Relaxed point defects in Ge2Sb2Te5 (P-3m1)

Each is one defect in a periodic cell, named by the atoms that it adds and removes. Nearby atoms may have rearranged, and its site needn't be the most stable one. Unless it was free, the lattice is the bulk crystal's, which may come from another functional.

One Ge vacancy (Ge13Sb14Te35), relaxed in r2SCAN+D4:
62
Lattice="-8.435 -7.3049 0 10.5437 -3.6525 0 -18.9787 -3.6525 17.9471" pbc="T T T"
Sb -6.324 -8.529 2.022
Sb -2.068 -8.524 2.026
Sb 2.113 -8.517 2.022
Sb -4.239 -4.904 2.026
Sb 4.217 -4.87 2.022
Sb -0.018 -4.834 2.026
Sb -2.116 -1.216 2.022
Te -4.214 -9.744 3.742
Te -2.109 -6.087 3.74
Te 2.111 -6.082 3.742
Te -4.223 -2.436 3.742
Te 0.019 -9.742 3.753
Te -6.338 -6.103 3.753
Te -0.008 -2.417 3.753
Ge -6.273 -10.899 6.079
Ge -12.628 -7.38 6.079
Ge -4.192 -7.406 6.07
Ge 0.075 -7.232 6.07
Ge -6.404 -3.636 6.079
Ge -2.209 -3.624 6.07
Te -10.575 -8.562 7.321
Te -6.276 -8.53 7.321
Te -8.454 -4.823 7.321
Te -14.761 -8.522 7.449
Te -2.009 -8.545 7.405
Te -4.287 -4.946 7.405
Te -0.031 -4.772 7.405
Te -16.872 -9.731 10.511
Te -12.659 -9.746 10.511
Te -8.43 -9.729 10.51
Te -14.753 -6.09 10.511
Te -10.537 -6.097 10.51
Te -6.338 -6.089 10.51
Te -2.109 -6.087 10.526
Ge -14.766 -10.955 11.909
Ge -10.541 -10.949 11.91
Ge -16.865 -7.302 11.909
Ge -12.653 -7.31 11.909
Ge -8.435 -7.305 11.908
Ge -4.226 -7.307 11.91
Ge -10.538 -3.659 11.91
Te -16.872 -12.177 14.192
Te -12.655 -12.173 14.186
Te -18.976 -8.522 14.186
Te -14.761 -8.522 14.174
Te -10.541 -8.523 14.192
Te -16.871 -4.867 14.192
Te -12.653 -4.873 14.186
Sb -14.755 -13.395 15.946
Sb -21.087 -9.74 15.923
Sb -16.867 -9.744 15.921
Sb -12.65 -9.735 15.921
Sb -18.984 -6.092 15.946
Sb -14.766 -6.087 15.921
Sb -10.545 -6.08 15.946
Te -23.193 -10.96 17.924
Te -18.978 -10.954 17.924
Te -14.759 -10.956 17.926
Te -21.091 -7.306 17.924
Te -16.87 -7.307 17.926
Te -12.654 -7.304 17.926
Te -8.435 -7.305 17.925

One Sb vacancy (Ge14Sb13Te35), relaxed in r2SCAN+D4:
62
Lattice="-8.435 -7.3049 0 10.5437 -3.6525 0 -18.9787 -3.6525 17.9471" pbc="T T T"
Sb -4.307 -4.911 2.047
Sb 0.08 -4.927 2.047
Sb -2.1 -1.12 2.047
Sb -2.025 -8.564 2.061
Sb -6.332 -8.429 2.061
Sb 4.14 -4.922 2.061
Te -4.217 -9.74 3.746
Te 0.087 -9.691 3.669
Te 2.107 -6.187 3.669
Te -2.084 -6.096 3.738
Te -6.412 -6.036 3.669
Te -4.237 -2.452 3.738
Te -0.005 -2.41 3.738
Ge -6.312 -11.047 5.896
Ge -4.302 -7.272 5.896
Ge -12.582 -7.248 5.896
Ge -8.418 -7.315 6.006
Ge -0.017 -7.314 6.006
Ge -2.109 -3.652 5.994
Ge -6.326 -3.633 6.006
Te -14.746 -8.512 7.338
Te -6.325 -8.54 7.338
Te -2.125 -8.515 7.338
Te -10.531 -8.517 7.37
Te -8.435 -4.87 7.394
Te -4.228 -4.862 7.37
Te -0.002 -4.883 7.37
Te -16.866 -9.739 10.542
Te -12.648 -9.738 10.547
Te -8.435 -9.745 10.547
Te -14.761 -6.087 10.529
Te -10.546 -6.084 10.542
Te -6.328 -6.091 10.542
Te -2.113 -6.085 10.547
Ge -10.544 -10.957 11.938
Ge -16.861 -7.316 11.939
Ge -12.648 -7.292 11.939
Ge -4.231 -7.307 11.939
Ge -14.749 -10.97 11.954
Ge -8.452 -7.309 11.954
Ge -10.539 -3.636 11.954
Te -16.87 -12.175 14.185
Te -12.637 -12.167 14.237
Te -18.993 -8.513 14.237
Te -14.764 -8.528 14.207
Te -10.545 -8.54 14.237
Te -16.874 -4.864 14.207
Te -12.646 -4.869 14.207
Sb -14.724 -13.382 15.921
Sb -16.898 -9.713 15.921
Sb -14.761 -6.087 15.907
Sb -10.553 -6.125 15.921
Sb -20.976 -9.757 16.083
Sb -12.723 -9.828 16.083
Sb -19.02 -5.982 16.083
Te -16.883 -14.562 17.943
Te -23.206 -10.963 17.94
Te -18.931 -10.97 17.943
Te -14.796 -10.993 17.943
Te -21.087 -7.305 17.923
Te -16.86 -7.311 17.94
Te -12.652 -7.293 17.94

One Sb vacancy (Ge14Sb13Te35), relaxed in r2SCAN+rVV10:
62
Lattice="-8.4244 -7.2957 0 10.5305 -3.6479 0 -18.9549 -3.6479 17.7061" pbc="T T T"
Te 2.095 -10.889 0.004
Te 0.053 -7.313 0.004
Te 4.171 -7.333 0.004
Sb -4.3 -4.901 2.048
Sb 0.076 -4.921 2.048
Sb -2.094 -1.122 2.048
Sb -2.023 -8.55 2.059
Sb -6.326 -8.421 2.059
Sb 4.138 -4.916 2.059
Te 0.091 -9.674 3.677
Te 2.107 -6.185 3.677
Te -2.086 -6.087 3.747
Te -6.41 -6.028 3.677
Te -4.229 -2.446 3.747
Te -0.004 -2.411 3.747
Te -4.212 -9.728 3.754
Ge -6.3 -11.042 5.815
Ge -4.306 -7.263 5.815
Ge -12.561 -7.231 5.815
Ge -8.406 -7.307 5.924
Ge -0.019 -7.306 5.924
Ge -6.317 -3.626 5.924
Ge -2.106 -3.648 5.916
Te -14.723 -8.501 7.259
Te -10.518 -8.505 7.287
Te -6.319 -8.534 7.259
Te -2.125 -8.5 7.259
Te -8.424 -4.864 7.305
Te -4.224 -4.856 7.287
Te -0.001 -4.878 7.287
Te -16.844 -9.728 10.379
Te -12.633 -9.727 10.382
Te -8.426 -9.731 10.382
Te -14.743 -6.08 10.361
Te -10.532 -6.075 10.379
Te -6.321 -6.083 10.379
Te -2.108 -6.077 10.382
Ge -14.729 -10.957 11.792
Ge -10.531 -10.944 11.772
Ge -16.84 -7.307 11.771
Ge -12.631 -7.282 11.771
Ge -8.443 -7.301 11.792
Ge -4.226 -7.298 11.771
Ge -10.526 -3.629 11.792
Te -16.849 -12.16 13.944
Te -12.618 -12.154 13.995
Te -18.969 -8.498 13.995
Te -14.744 -8.52 13.966
Te -10.535 -8.53 13.995
Te -16.855 -4.858 13.966
Te -12.628 -4.861 13.966
Sb -14.707 -13.364 15.686
Sb -16.876 -9.703 15.686
Sb -14.743 -6.08 15.676
Sb -10.538 -6.116 15.686
Sb -12.709 -9.816 15.845
Sb -20.948 -9.747 15.845
Sb -18.995 -5.973 15.845
Te -23.175 -10.95 17.703
Te -21.061 -7.296 17.693
Te -16.839 -7.299 17.703
Te -12.639 -7.286 17.703

One Ge vacancy (Ge13Sb14Te35), relaxed in r2SCAN+rVV10:
62
Lattice="-8.4244 -7.2957 0 10.5305 -3.6479 0 -18.9549 -3.6479 17.7061" pbc="T T T"
Sb -6.315 -8.517 2.029
Sb -2.062 -8.513 2.032
Sb 2.109 -8.506 2.029
Sb -4.236 -4.901 2.032
Sb 4.212 -4.864 2.025
Sb -0.021 -4.825 2.032
Sb -2.112 -1.216 2.029
Te -4.207 -9.731 3.751
Te 0.02 -9.73 3.768
Te -6.331 -6.096 3.768
Te -2.106 -6.08 3.751
Te 2.106 -6.074 3.751
Te -4.217 -2.435 3.751
Te -0.008 -2.413 3.768
Ge -6.268 -10.883 6.004
Ge -12.609 -7.369 6.004
Ge -4.194 -7.395 5.994
Ge 0.077 -7.231 5.994
Ge -6.396 -3.635 6.004
Ge -2.201 -3.613 5.994
Te -10.551 -8.542 7.254
Te -6.282 -8.514 7.254
Te -2.012 -8.531 7.325
Te -4.276 -4.935 7.325
Te -8.441 -4.831 7.254
Te -0.03 -4.773 7.325
Te -14.743 -8.512 7.369
Te -16.851 -9.72 10.344
Te -12.642 -9.733 10.344
Te -8.42 -9.716 10.345
Te -14.735 -6.082 10.344
Te -10.523 -6.09 10.345
Te -6.331 -6.082 10.345
Te -2.106 -6.08 10.361
Ge -14.747 -10.94 11.742
Ge -10.528 -10.935 11.745
Ge -16.844 -7.294 11.742
Ge -12.638 -7.301 11.742
Ge -8.424 -7.296 11.742
Ge -4.22 -7.298 11.745
Ge -10.524 -3.654 11.745
Te -16.849 -12.161 13.949
Te -12.639 -12.158 13.943
Te -18.952 -8.51 13.943
Te -14.743 -8.512 13.93
Te -10.529 -8.511 13.949
Te -16.85 -4.863 13.949
Te -12.637 -4.867 13.943
Sb -14.735 -13.38 15.709
Sb -21.061 -9.728 15.688
Sb -16.846 -9.731 15.685
Sb -12.635 -9.723 15.685
Sb -18.963 -6.084 15.709
Sb -14.747 -6.081 15.685
Sb -10.53 -6.071 15.709
Te -23.163 -10.948 17.689
Te -18.953 -10.937 17.689
Te -14.741 -10.943 17.689
Te -21.067 -7.297 17.689
Te -16.849 -7.297 17.689
Te -12.638 -7.294 17.689
Te -8.424 -7.296 17.69
